Relaxed structures: Pnma Ru4Si3(010) on P21/m TiS3(001)

1 cell of Ru4Si3(010) on 5 of TiS3(001), with [100] along [100]; the film is strained by −0.6% and −3.6% in the plane and +2.1% along its normal. The learned potential PET-MAD placed the film on the substrate, for up to three pairs of terminations. DFT then relaxed up to 6 Å on each side of the interface, with the rest of the substrate held and the rest of the film rigid, and the same atoms of each slab alone.

The interface (48 Ru, 90 S, 36 Si and 30 Ti atoms), relaxed in r2SCAN+rVV10:
204
Lattice="0 4.9879 0 -17.0142 0 0 0 0 50.4" pbc="T T F"
S -16.169 1.92 7.206
S -12.767 1.92 7.206
S -9.364 1.92 7.206
S -5.961 1.92 7.206
S -2.558 1.92 7.206
S -16.159 4.876 7.202
S -12.756 4.876 7.202
S -9.353 4.876 7.202
S -5.95 4.876 7.202
S -2.547 4.876 7.202
Ti -14.462 0.905 8.702
Ti -11.059 0.905 8.702
Ti -7.656 0.905 8.702
Ti -4.253 0.905 8.702
Ti -0.851 0.905 8.702
S -14.462 3.399 9.602
S -11.059 3.399 9.602
S -7.656 3.399 9.602
S -4.253 3.399 9.602
S -0.85 3.399 9.602
S -16.163 0.9 10.466
S -12.76 0.9 10.466
S -9.357 0.9 10.466
S -5.954 0.9 10.466
S -2.551 0.9 10.466
Ti -16.163 3.394 11.362
Ti -12.761 3.394 11.362
Ti -9.358 3.394 11.362
Ti -5.955 3.394 11.362
Ti -2.552 3.394 11.362
S -14.462 2.369 12.851
S -11.059 2.369 12.851
S -7.656 2.369 12.851
S -4.253 2.369 12.851
S -0.851 2.369 12.851
S -14.462 4.398 12.878
S -11.059 4.398 12.878
S -7.656 4.398 12.878
S -4.253 4.398 12.878
S -0.851 4.398 12.878
S -16.163 1.03 15.912
S -12.761 1.03 15.912
S -9.358 1.03 15.912
S -5.955 1.03 15.912
S -2.552 1.03 15.912
S -16.163 3.06 15.94
S -12.761 3.06 15.94
S -9.358 3.06 15.94
S -5.955 3.06 15.94
S -2.552 3.06 15.94
Ti -14.462 2.034 17.428
Ti -11.059 2.034 17.428
Ti -7.656 2.034 17.428
Ti -4.253 2.034 17.428
Ti -0.851 2.034 17.428
S -14.462 4.532 18.326
S -11.059 4.532 18.326
S -7.656 4.532 18.326
S -4.253 4.532 18.326
S -0.851 4.532 18.326
S -16.163 2.034 19.201
S -12.761 2.034 19.201
S -9.358 2.034 19.201
S -5.955 2.034 19.201
S -2.552 2.034 19.201
Ti -16.163 4.531 20.099
Ti -12.761 4.531 20.099
Ti -9.358 4.531 20.099
Ti -5.955 4.531 20.099
Ti -2.552 4.531 20.099
S -14.462 0.547 21.615
S -11.059 0.547 21.615
S -7.656 0.547 21.615
S -4.253 0.547 21.615
S -0.851 0.547 21.615
S -14.462 3.506 21.587
S -11.059 3.506 21.587
S -7.656 3.506 21.587
S -4.253 3.506 21.587
S -0.851 3.506 21.587
S -16.163 2.167 24.649
S -12.761 2.167 24.649
S -9.358 2.167 24.649
S -5.955 2.167 24.649
S -2.552 2.167 24.649
S -16.163 4.196 24.676
S -12.761 4.196 24.676
S -9.358 4.196 24.676
S -5.955 4.196 24.676
S -2.552 4.196 24.676
Ti -14.462 3.171 26.165
Ti -11.059 3.171 26.165
Ti -7.656 3.171 26.165
Ti -4.253 3.171 26.165
Ti -0.851 3.171 26.165
S -0.957 0.71 26.948
S -7.648 0.692 27.04
S -4.262 0.673 27.017
S -11.08 0.626 27.126
S -14.459 0.687 27.121
S -5.946 3.169 27.931
S -2.559 3.24 27.933
S -12.742 3.106 27.973
S -9.357 3.123 27.955
S -16.125 3.26 28.001
Ti -16.378 0.92 28.633
Ti -9.309 0.606 28.818
Ti -5.916 0.685 28.751
Ti -2.598 0.845 28.808
Ti -12.759 0.481 28.907
S -7.464 4.467 30.087
S -0.847 4.779 30.099
S -4.43 1.883 30.177
S -11.181 1.613 30.445
S -0.953 1.818 30.463
S -14.869 0.804 30.579
S -7.823 1.442 30.596
S -13.749 4.019 30.645
S -10.655 4.566 30.589
S -4.021 4.881 30.577
Ru -11.005 2.07 32.746
Ru -1.024 2.217 32.848
Ru -15.575 0.631 32.943
Ru -10.5 4.572 32.943
Ru -3.436 4.698 32.923
Si -13.179 1.313 33.034
Ru -8.135 1.353 32.97
Ru -5.814 3.047 33.043
Si -15.713 3.092 33.031
Ru -13.358 3.841 32.955
Si -8.264 3.787 32.975
Si -5.819 0.518 33.094
Si -3.473 2.181 33.137
Si -0.936 4.677 33.073
Si -16.789 1.468 34.927
Ru -9.401 2.989 34.947
Si -11.903 3.104 34.928
Ru -12.045 0.54 34.967
Si -9.496 0.592 34.977
Ru -14.41 2.198 35.045
Si -7.041 2.186 34.999
Ru -16.714 3.925 35.035
Si -4.674 3.899 34.987
Si -14.392 4.708 34.994
Ru -7.067 4.673 35.048
Ru -1.975 0.626 35.063
Ru -4.71 1.351 35.071
Ru -2.456 3.114 35.11
Si -13.189 1.313 37.043
Ru -8.245 1.323 37.028
Ru -10.963 2.129 37.05
Ru -0.756 2.2 37.046
Ru -13.174 3.837 37.01
Si -8.267 3.778 37.03
Ru -15.499 0.521 37.083
Si -5.913 0.538 37.1
Si -3.308 2.076 37.117
Si -15.508 3.049 37.097
Ru -5.93 3.008 37.059
Ru -10.483 4.618 37.064
Si -1.096 4.598 37.099
Ru -3.636 4.675 37.07
Ru -12.133 0.542 39.101
Ru -1.948 0.623 39.099
Si -9.58 0.652 39.067
Si -16.717 1.425 39.107
Ru -4.672 1.383 39.096
Ru -14.384 2.238 39.121
Si -7.026 2.185 39.096
Ru -9.287 3.033 39.099
Ru -2.461 3.117 39.104
Si -11.846 3.151 39.067
Ru -16.745 3.88 39.094
Si -4.706 3.914 39.111
Si -14.399 4.689 39.096
Ru -7.034 4.725 39.117
Ru -10.976 2.107 41.049
Ru -10.445 4.601 41.05
Ru -15.529 0.534 41.099
Si -3.424 2.125 41.117
Ru -5.892 3.027 41.097
Si -0.986 4.619 41.114
Si -5.89 0.551 41.2
Si -13.181 1.284 41.239
Ru -8.239 1.364 41.155
Ru -0.816 2.198 41.154
Si -15.531 3.049 41.2
Si -8.238 3.774 41.235
Ru -13.181 3.863 41.158
Ru -3.588 4.694 41.157
Si -9.392 0.526 43.123
Ru -1.993 0.592 43.079
Ru -4.726 1.469 43.123
Si -12.027 3.023 43.122
Ru -2.41 3.085 43.078
Ru -16.702 3.963 43.122
Ru -11.848 0.519 43.201
Ru -14.363 2.138 43.161
Si -7.149 2.148 43.236
Ru -9.571 3.006 43.196
Si -14.271 4.65 43.234
Ru -7.059 4.624 43.161
Si -16.793 1.523 43.252
Si -4.624 4.019 43.253

The strained slab of Pnma Ru4Si3(010) alone (48 Ru and 36 Si atoms), relaxed in r2SCAN+rVV10:
84
Lattice="0 4.9879 0 -17.0142 0 0 0 0 24" pbc="T T F"
Si -5.753 0.57 6.849
Si -13.065 1.141 6.768
Si -15.698 3.067 6.848
Si -8.386 3.633 6.769
Ru -15.565 0.581 6.911
Si -3.529 2.196 6.943
Ru -1.033 2.2 6.914
Ru -5.886 3.072 6.912
Ru -3.403 4.692 6.914
Si -0.907 4.692 6.943
Ru -8.19 1.208 6.96
Ru -10.864 2.083 7.003
Ru -13.261 3.704 6.959
Ru -10.586 4.577 7.003
Ru -12.146 0.525 8.926
Si -16.771 1.412 8.865
Ru -4.698 1.376 8.928
Si -7.028 2.151 8.889
Ru -9.306 3.018 8.926
Ru -16.752 3.873 8.928
Si -4.681 3.903 8.866
Si -14.422 4.649 8.888
Si -9.515 0.591 8.959
Ru -1.992 0.594 9.019
Ru -14.448 2.165 9.005
Si -11.936 3.086 8.959
Ru -2.445 3.088 9.019
Ru -7.002 4.656 9.005
Ru -15.548 0.471 11.003
Si -5.915 0.519 10.998
Si -13.229 1.297 10.988
Ru -8.255 1.314 10.959
Ru -10.972 2.101 10.974
Si -3.357 2.079 11.017
Ru -0.782 2.179 10.974
Si -15.534 3.017 10.998
Ru -5.902 2.959 11.004
Ru -13.196 3.811 10.959
Si -8.221 3.788 10.988
Ru -10.479 4.594 10.974
Si -1.079 4.575 11.016
Ru -3.655 4.669 10.976
Ru -12.148 0.513 13.024
Si -9.595 0.623 12.99
Ru -1.962 0.594 13.022
Si -16.731 1.395 13.03
Ru -4.687 1.353 13.019
Ru -14.398 2.208 13.043
Si -7.04 2.155 13.019
Ru -9.301 3.003 13.021
Si -11.86 3.121 12.99
Ru -2.475 3.087 13.026
Ru -16.76 3.851 13.017
Si -4.721 3.884 13.034
Si -14.414 4.66 13.018
Ru -7.049 4.695 13.04
Ru -15.544 0.505 15.022
Ru -10.99 2.078 14.971
Si -3.438 2.096 15.04
Ru -5.906 2.998 15.02
Ru -10.46 4.571 14.973
Si -1 4.589 15.037
Si -5.905 0.522 15.123
Ru -8.254 1.335 15.078
Ru -0.831 2.168 15.077
Si -15.545 3.019 15.123
Ru -13.196 3.834 15.08
Ru -3.602 4.665 15.079
Si -13.196 1.254 15.162
Si -8.253 3.745 15.158
Si -9.406 0.496 17.046
Ru -2.008 0.563 17.002
Ru -4.74 1.439 17.046
Si -12.041 2.994 17.045
Ru -2.425 3.055 17.001
Ru -16.716 3.933 17.045
Ru -11.862 0.49 17.123
Ru -14.377 2.109 17.084
Ru -9.585 2.977 17.119
Ru -7.073 4.594 17.084
Si -16.808 1.494 17.175
Si -7.164 2.119 17.159
Si -4.638 3.989 17.175
Si -14.285 4.62 17.157
